Computed properties of Sb4O2S2TeSe (Cm)

This crystal was derived from Sb2OSSe (C2/m; itself a constructed crystal) by replacing 50% of the Se by Te in an ordered pattern.

Method
VASP relaxed the cell in r2SCAN+D3(BJ), with PBE PAW potentials (O, S, Se, Sb, Te), a 520 eV cutoff, Gaussian smearing of 0.02 eV. That geometry also served for the hybrid HSE06+D3(BJ) (VASP).

Computing times, on virtual CPUs of a shared Intel Xeon server
Method | k-points | One run
r2SCAN+D3(BJ) (VASP) | 7×7×3 | 5.5 min on 2 CPUs
MS-B86bl (VASP) | 7×7×3 | 9.5 min on 1 CPU
r2SCAN (VASP) | 7×7×3 | 12 min on 1 CPU
r2SCAN0 (VASP) | 4×4×2 | 3.8 min on 16 CPUs
HSE06+D3(BJ) (VASP) | 4×4×2 | 4.3 min on 16 CPUs
One run is the wall time to compute the 10-atom cell from scratch, at fixed geometry with those k-points, plus any analysis of its bands, orbitals and charges, which differs between methods.

Spin-orbit coupling is left out of the properties listed below, though the crystal holds Sb and Te. The formation energy's elemental references include the S8 molecule.

Structure
The crystal is monoclinic (Cm). Its primitive cell in POSCAR format:
Sb4O2S2TeSe
1.0
5.7568 -2.0469 -0.0808
5.7568 2.0469 -0.0808
-2.3187 0 10.1098
O S Te Se Sb
2 2 1 1 4
Direct
0.2497 0.2497 0.0709
0.7415 0.7415 0.9347
0.3303 0.3303 0.4045
0.6715 0.6715 0.5854
0.4314 0.4314 0.8151
0.5806 0.5806 0.1948
0.1162 0.1162 0.3894
0.8861 0.8861 0.5993
0.2013 0.2013 0.8706
0.7913 0.7913 0.1353

Stability
At 0 K, rev-vdW-DF2 in the program VASP finds no imaginary vibration at the zone centre, though the machine-learned potential SevenNet-0+D3(BJ) finds a vibration that is very soft or unstable.

Properties
Property | r2SCAN+D3(BJ) | HSE06+D3(BJ)
Band gap (eV) | 0.88 | 1.21
Formation energy (eV/atom) | −0.676 | n/a
Volume per atom (Å³) | 23.75 | n/a
Bulk modulus (GPa) | 27 | n/a

In r2SCAN+D3(BJ) the gap is nearly direct. In Quantum ESPRESSO, rev-vdW-DF2 gives a band gap of 0.64 eV (while in VASP it gives 0.52 eV). r2SCAN0 typically makes a semiconductor's gap 0.7 eV too wide. The hybrid r2SCAN0 in the program VASP disagrees on the band gap, giving 1.97 eV. Rev-vdW-DF2 in the program VASP disagrees on the band gap, giving 0.52 eV.